Relaxed structures from a DFT study of SiCl2 adsorbed on Si-terminated PtSi(011) (axes b < a < c)

They can include metastable forms and reference structures, such as a clean host or a free molecule. Learned potentials proposed many of the starting structures, and made any amorphous part.

A slab (Cl2Pt48Si49), relaxed in rev-vdW-DF2 with the first 48 atoms held:
99
Lattice="13.2958 0 0 -5.9615 11.8844 0 0 0 25" pbc="T T F"
Si 6.135 1.099 6
Si 12.101 1.52 6
Si 1.321 4.07 6
Si 7.286 4.491 6
Si -3.494 7.041 6
Si 2.472 7.462 6
Si 4.988 10.012 6
Si -2.342 10.433 6
Pt 3.877 0.831 6.859
Pt 8.06 2.352 6.859
Pt -0.938 3.802 6.859
Pt 3.245 5.323 6.859
Pt 7.544 6.773 6.859
Pt -1.569 8.294 6.859
Pt 2.729 9.744 6.859
Pt 6.912 11.265 6.859
Pt 10.164 0.376 7.21
Pt 1.167 1.826 7.21
Pt 5.35 3.347 7.21
Pt 9.648 4.797 7.21
Pt 0.535 6.318 7.21
Pt 4.834 7.768 7.21
Pt -4.279 9.289 7.21
Pt 0.019 10.739 7.21
Si 7.906 0.108 8.069
Si 10.422 2.658 8.069
Si 3.091 3.079 8.069
Si 5.607 5.629 8.069
Si -1.723 6.051 8.069
Si 0.793 8.601 8.069
Si 6.758 9.022 8.069
Si -4.021 11.572 8.069
Si 4.608 0.151 9.099
Si 7.124 2.701 9.099
Si -0.206 3.122 9.099
Si 2.31 5.672 9.099
Si 8.275 6.093 9.099
Si -2.505 8.643 9.099
Si 3.461 9.065 9.099
Si 5.977 11.615 9.099
Pt 0.567 0.984 9.958
Pt 4.866 2.433 9.958
Pt 9.049 3.955 9.958
Pt 0.051 5.405 9.958
Pt 4.234 6.926 9.958
Pt 8.533 8.376 9.958
Pt -0.58 9.897 9.958
Pt 3.719 11.347 9.958
Pt 6.943 0.503 10.232
Pt 11.171 1.959 10.293
Pt 2.139 3.447 10.267
Pt 6.36 4.937 10.265
Pt -2.673 6.417 10.269
Pt 1.537 7.896 10.263
Pt 5.811 9.383 10.256
Pt -3.271 10.876 10.259
Si 1.715 10.221 11.02
Si 2.836 1.3 11.111
Si 8.944 1.639 11.134
Si -1.971 4.272 11.129
Si 4.13 4.606 11.125
Si 6.524 7.238 11.11
Si 7.794 10.553 11.124
Si -0.692 7.575 11.161
Si -0.479 1.224 12.306
Si 5.526 1.663 12.268
Si 8.069 4.197 12.296
Si 0.694 4.62 12.302
Si 3.229 7.114 12.262
Si 9.228 7.596 12.299
Si -1.603 10.132 12.306
Si 4.384 10.551 12.291
Pt 0.394 11.349 12.883
Pt 1.522 2.432 13.037
Pt 5.733 3.949 13.048
Pt 5.216 8.348 13.01
Pt 2.443 9.285 13.04
Pt 10.041 5.427 13.057
Pt 0.88 6.904 13.103
Pt -3.913 9.897 13.066
Pt 3.561 0.435 13.185
Pt 10.493 0.918 13.169
Pt 7.849 1.912 13.214
Pt -1.268 3.38 13.216
Pt 3.015 4.861 13.208
Pt 7.256 6.362 13.192
Pt 6.681 10.813 13.206
Pt -1.759 7.893 13.296
Si 1.283 0.184 14.161
Si 3.809 2.713 14.158
Si 9.758 3.154 14.185
Si -1.001 5.679 14.178
Si 4.97 6.104 14.152
Si 7.466 8.649 14.154
Si 0.261 9.178 14.17
Si 2.516 11.55 14.155
Si 1.333 10.417 15.931
Cl 0.154 11.689 17.078
Cl 2.446 9.263 17.251

A slab (Cl2Pt48Si49), relaxed in rev-vdW-DF2 with the first 48 atoms held:
99
Lattice="13.2958 0 0 -5.9615 11.8844 0 0 0 25" pbc="T T F"
Si 6.135 1.099 6
Si 12.101 1.52 6
Si 1.321 4.07 6
Si 7.286 4.491 6
Si -3.494 7.041 6
Si 2.472 7.462 6
Si 4.988 10.012 6
Si -2.342 10.433 6
Pt 3.877 0.831 6.859
Pt 8.06 2.352 6.859
Pt -0.938 3.802 6.859
Pt 3.245 5.323 6.859
Pt 7.544 6.773 6.859
Pt -1.569 8.294 6.859
Pt 2.729 9.744 6.859
Pt 6.912 11.265 6.859
Pt 10.164 0.376 7.21
Pt 1.167 1.826 7.21
Pt 5.35 3.347 7.21
Pt 9.648 4.797 7.21
Pt 0.535 6.318 7.21
Pt 4.834 7.768 7.21
Pt -4.279 9.289 7.21
Pt 0.019 10.739 7.21
Si 7.906 0.108 8.069
Si 10.422 2.658 8.069
Si 3.091 3.079 8.069
Si 5.607 5.629 8.069
Si -1.723 6.051 8.069
Si 0.793 8.601 8.069
Si 6.758 9.022 8.069
Si -4.021 11.572 8.069
Si 4.608 0.151 9.099
Si 7.124 2.701 9.099
Si -0.206 3.122 9.099
Si 2.31 5.672 9.099
Si 8.275 6.093 9.099
Si -2.505 8.643 9.099
Si 3.461 9.065 9.099
Si 5.977 11.615 9.099
Pt 0.567 0.984 9.958
Pt 4.866 2.433 9.958
Pt 9.049 3.955 9.958
Pt 0.051 5.405 9.958
Pt 4.234 6.926 9.958
Pt 8.533 8.376 9.958
Pt -0.58 9.897 9.958
Pt 3.719 11.347 9.958
Pt 11.206 1.975 10.233
Pt 6.942 0.457 10.262
Pt 2.136 3.442 10.266
Pt 6.355 4.945 10.256
Pt -2.684 6.406 10.294
Pt 1.546 7.916 10.27
Pt 5.8 9.381 10.26
Pt -3.266 10.885 10.268
Si 8.942 1.658 11.02
Si 2.838 1.3 11.126
Si -1.972 4.272 11.134
Si 4.119 4.619 11.111
Si 6.511 7.242 11.125
Si -0.686 7.581 11.13
Si 7.799 10.545 11.112
Si 1.692 10.206 11.162
Si -0.418 1.23 12.268
Si 5.485 1.62 12.263
Si 8.037 4.193 12.29
Si 0.708 4.638 12.296
Si 3.225 7.199 12.3
Si 9.216 7.549 12.306
Si -1.57 10.12 12.302
Si 4.387 10.539 12.306
Pt 10.542 0.985 12.887
Pt 7.778 1.89 13.04
Pt 1.533 2.439 13.049
Pt 5.697 3.949 13.012
Pt -3.897 9.879 13.038
Pt 0.922 6.952 13.057
Pt 5.213 8.368 13.067
Pt 0.388 11.31 13.104
Pt 3.567 0.419 13.209
Pt -1.237 3.418 13.215
Pt 3.008 4.882 13.193
Pt 9.985 5.334 13.168
Pt 7.243 6.364 13.207
Pt -1.799 7.81 13.216
Pt 6.7 10.807 13.186
Pt 2.455 9.396 13.297
Si 1.291 0.165 14.159
Si 3.802 2.724 14.154
Si 9.769 2.974 14.155
Si -0.982 5.681 14.186
Si 4.958 6.096 14.155
Si 7.498 8.658 14.161
Si 0.137 9.08 14.178
Si 2.7 11.779 14.172
Si 9.292 1.409 15.931
Cl 10.96 0.932 17.076
Cl 7.767 1.892 17.257

A slab (Cl2Pt48Si49), relaxed in rev-vdW-DF2 with the first 48 atoms held:
99
Lattice="13.2958 0 0 -5.9615 11.8844 0 0 0 25" pbc="T T F"
Si 6.135 1.099 6
Si 12.101 1.52 6
Si 1.321 4.07 6
Si 7.286 4.491 6
Si -3.494 7.041 6
Si 2.472 7.462 6
Si 4.988 10.012 6
Si -2.342 10.433 6
Pt 3.877 0.831 6.859
Pt 8.06 2.352 6.859
Pt -0.938 3.802 6.859
Pt 3.245 5.323 6.859
Pt 7.544 6.773 6.859
Pt -1.569 8.294 6.859
Pt 2.729 9.744 6.859
Pt 6.912 11.265 6.859
Pt 10.164 0.376 7.21
Pt 1.167 1.826 7.21
Pt 5.35 3.347 7.21
Pt 9.648 4.797 7.21
Pt 0.535 6.318 7.21
Pt 4.834 7.768 7.21
Pt -4.279 9.289 7.21
Pt 0.019 10.739 7.21
Si 7.906 0.108 8.069
Si 10.422 2.658 8.069
Si 3.091 3.079 8.069
Si 5.607 5.629 8.069
Si -1.723 6.051 8.069
Si 0.793 8.601 8.069
Si 6.758 9.022 8.069
Si -4.021 11.572 8.069
Si 4.608 0.151 9.099
Si 7.124 2.701 9.099
Si -0.206 3.122 9.099
Si 2.31 5.672 9.099
Si 8.275 6.093 9.099
Si -2.505 8.643 9.099
Si 3.461 9.065 9.099
Si 5.977 11.615 9.099
Pt 0.567 0.984 9.958
Pt 4.866 2.433 9.958
Pt 9.049 3.955 9.958
Pt 0.051 5.405 9.958
Pt 4.234 6.926 9.958
Pt 8.533 8.376 9.958
Pt -0.58 9.897 9.958
Pt 3.719 11.347 9.958
Pt -3.268 10.895 10.226
Pt 6.959 0.467 10.277
Pt 11.177 1.963 10.255
Pt 2.139 3.447 10.265
Pt 6.361 4.944 10.262
Pt -2.657 6.419 10.283
Pt 1.536 7.913 10.262
Pt 5.801 9.392 10.288
Si 2.857 1.302 11.114
Si 8.959 1.624 11.131
Si -1.942 4.26 11.121
Si 4.132 4.609 11.122
Si 6.489 7.245 11.123
Si 1.718 10.205 11.121
Si 7.78 10.582 11.115
Si -0.698 7.597 11.224
Si 9.238 7.54 12.202
Si -0.409 1.203 12.312
Si 5.569 1.624 12.293
Si 8.061 4.153 12.279
Si 0.739 4.616 12.289
Si 3.269 7.162 12.307
Si -1.526 10.101 12.28
Si 4.452 10.521 12.308
Pt -3.847 9.904 12.879
Pt 10.579 0.952 13.038
Pt 1.572 2.42 13.044
Pt 5.746 3.939 13.024
Pt 10.038 5.354 12.996
Pt 0.901 6.939 13.042
Pt 5.258 8.327 13.136
Pt 0.431 11.307 13.066
Pt 3.619 0.426 13.182
Pt 7.864 1.864 13.215
Pt -1.204 3.392 13.21
Pt 3.038 4.866 13.205
Pt 7.276 6.343 13.165
Pt 2.484 9.332 13.201
Pt 6.766 10.778 13.272
Pt -1.876 7.837 13.525
Si 1.355 0.153 14.127
Si 9.805 3.124 14.149
Si 7.642 8.613 14.148
Si 3.848 2.712 14.174
Si -0.94 5.659 14.235
Si 4.997 6.076 14.167
Si 0.188 9.086 14.168
Si 2.724 11.616 14.204
Si -3.542 8.168 15.312
Cl 9.545 6.539 16.622
Cl -3.11 9.756 16.602

A slab (Cl2Pt48Si49), relaxed in rev-vdW-DF2 with the first 48 atoms held:
99
Lattice="13.2958 0 0 -5.9615 11.8844 0 0 0 25" pbc="T T F"
Si 6.135 1.099 6
Si 12.101 1.52 6
Si 1.321 4.07 6
Si 7.286 4.491 6
Si -3.494 7.041 6
Si 2.472 7.462 6
Si 4.988 10.012 6
Si -2.342 10.433 6
Pt 3.877 0.831 6.859
Pt 8.06 2.352 6.859
Pt -0.938 3.802 6.859
Pt 3.245 5.323 6.859
Pt 7.544 6.773 6.859
Pt -1.569 8.294 6.859
Pt 2.729 9.744 6.859
Pt 6.912 11.265 6.859
Pt 10.164 0.376 7.21
Pt 1.167 1.826 7.21
Pt 5.35 3.347 7.21
Pt 9.648 4.797 7.21
Pt 0.535 6.318 7.21
Pt 4.834 7.768 7.21
Pt -4.279 9.289 7.21
Pt 0.019 10.739 7.21
Si 7.906 0.108 8.069
Si 10.422 2.658 8.069
Si 3.091 3.079 8.069
Si 5.607 5.629 8.069
Si -1.723 6.051 8.069
Si 0.793 8.601 8.069
Si 6.758 9.022 8.069
Si -4.021 11.572 8.069
Si 4.608 0.151 9.099
Si 7.124 2.701 9.099
Si -0.206 3.122 9.099
Si 2.31 5.672 9.099
Si 8.275 6.093 9.099
Si -2.505 8.643 9.099
Si 3.461 9.065 9.099
Si 5.977 11.615 9.099
Pt 0.567 0.984 9.958
Pt 4.866 2.433 9.958
Pt 9.049 3.955 9.958
Pt 0.051 5.405 9.958
Pt 4.234 6.926 9.958
Pt 8.533 8.376 9.958
Pt -0.58 9.897 9.958
Pt 3.719 11.347 9.958
Pt 5.805 9.388 10.249
Pt 6.952 0.471 10.272
Pt 11.174 1.969 10.278
Pt 2.139 3.444 10.266
Pt 6.361 4.942 10.264
Pt -2.678 6.411 10.251
Pt 1.543 7.916 10.269
Pt -3.266 10.883 10.263
Si 2.841 1.301 11.118
Si 8.936 1.649 11.12
Si -1.973 4.274 11.13
Si 4.13 4.609 11.12
Si 6.518 7.245 11.113
Si -0.699 7.587 11.118
Si 7.794 10.556 11.113
Si 1.717 10.213 11.155
Si -0.45 1.225 12.288
Si 5.543 1.643 12.271
Si 8.061 4.226 12.275
Si 0.708 4.594 12.29
Si 3.225 7.142 12.287
Si 9.206 7.602 12.291
Si -1.575 10.16 12.277
Si 4.353 10.553 12.292
Pt 1.545 2.416 13.043
Pt 5.728 3.952 13.039
Pt 10.039 5.423 13.045
Pt 0.887 6.898 13.015
Pt 5.224 8.355 12.988
Pt -3.909 9.916 13.041
Pt 10.504 0.969 13.065
Pt 0.434 11.354 13.078
Pt 3.594 0.436 13.193
Pt 7.832 1.977 13.213
Pt -1.253 3.382 13.207
Pt 3.016 4.854 13.197
Pt 7.251 6.373 13.2
Pt -1.794 7.867 13.21
Pt 6.677 10.82 13.187
Pt 2.452 9.273 13.307
Si 4.963 6.1 14.144
Si 7.487 8.667 14.144
Si 0.119 9.116 14.12
Si 1.295 0.175 14.156
Si 3.827 2.72 14.17
Si 9.778 3.183 14.187
Si -1.002 5.689 14.166
Si 2.636 11.798 14.227
Si 2.931 9.927 15.591
Cl 4.735 9.645 16.559
Cl 1.488 9.707 17.076

A slab (Cl2Pt48Si49), relaxed in rev-vdW-DF2 with the first 48 atoms held:
99
Lattice="13.2958 0 0 -5.9615 11.8844 0 0 0 25" pbc="T T F"
Si 6.135 1.099 6
Si 12.101 1.52 6
Si 1.321 4.07 6
Si 7.286 4.491 6
Si -3.494 7.041 6
Si 2.472 7.462 6
Si 4.988 10.012 6
Si -2.342 10.433 6
Pt 3.877 0.831 6.859
Pt 8.06 2.352 6.859
Pt -0.938 3.802 6.859
Pt 3.245 5.323 6.859
Pt 7.544 6.773 6.859
Pt -1.569 8.294 6.859
Pt 2.729 9.744 6.859
Pt 6.912 11.265 6.859
Pt 10.164 0.376 7.21
Pt 1.167 1.826 7.21
Pt 5.35 3.347 7.21
Pt 9.648 4.797 7.21
Pt 0.535 6.318 7.21
Pt 4.834 7.768 7.21
Pt -4.279 9.289 7.21
Pt 0.019 10.739 7.21
Si 7.906 0.108 8.069
Si 10.422 2.658 8.069
Si 3.091 3.079 8.069
Si 5.607 5.629 8.069
Si -1.723 6.051 8.069
Si 0.793 8.601 8.069
Si 6.758 9.022 8.069
Si -4.021 11.572 8.069
Si 4.608 0.151 9.099
Si 7.124 2.701 9.099
Si -0.206 3.122 9.099
Si 2.31 5.672 9.099
Si 8.275 6.093 9.099
Si -2.505 8.643 9.099
Si 3.461 9.065 9.099
Si 5.977 11.615 9.099
Pt 0.567 0.984 9.958
Pt 4.866 2.433 9.958
Pt 9.049 3.955 9.958
Pt 0.051 5.405 9.958
Pt 4.234 6.926 9.958
Pt 8.533 8.376 9.958
Pt -0.58 9.897 9.958
Pt 3.719 11.347 9.958
Pt 1.536 7.904 10.242
Pt 6.942 0.498 10.29
Pt 11.17 1.973 10.26
Pt 2.149 3.445 10.268
Pt 6.366 4.923 10.257
Pt -2.678 6.418 10.26
Pt 5.806 9.37 10.334
Pt -3.27 10.878 10.264
Si 2.862 1.295 11.123
Si 8.939 1.653 11.137
Si -1.967 4.275 11.12
Si 4.143 4.6 11.125
Si 6.533 7.223 11.092
Si -0.688 7.577 11.115
Si 1.671 10.227 11.058
Si 7.807 10.538 11.145
Si 4.429 10.533 12.199
Si -0.399 1.23 12.281
Si 5.602 1.62 12.309
Si 8.059 4.199 12.311
Si 0.739 4.588 12.288
Si 3.305 7.152 12.299
Si 9.196 7.591 12.293
Si -1.543 10.138 12.302
Pt 10.566 0.957 13.011
Pt 1.593 2.42 13.045
Pt 10.034 5.406 13.042
Pt 0.914 6.875 13.01
Pt 5.755 3.936 13.053
Pt 2.406 9.267 13.053
Pt -3.883 9.899 13.058
Pt 0.455 11.308 13.147
Pt 3.641 0.422 13.195
Pt -1.225 3.375 13.185
Pt 3.056 4.859 13.216
Pt 7.194 6.414 13.191
Pt -1.784 7.831 13.199
Pt 6.722 10.853 13.224
Pt 7.898 1.897 13.268
Pt 5.149 8.519 13.531
Si 0.159 9.045 14.117
Si 2.784 11.557 14.131
Si 1.355 0.18 14.151
Si 3.855 2.708 14.199
Si 9.819 3.146 14.158
Si -0.985 5.671 14.168
Si 4.958 6.092 14.193
Si 7.562 8.644 14.264
Si 4.145 9.886 15.297
Cl 2.984 8.739 16.605
Cl 5.53 10.791 16.592
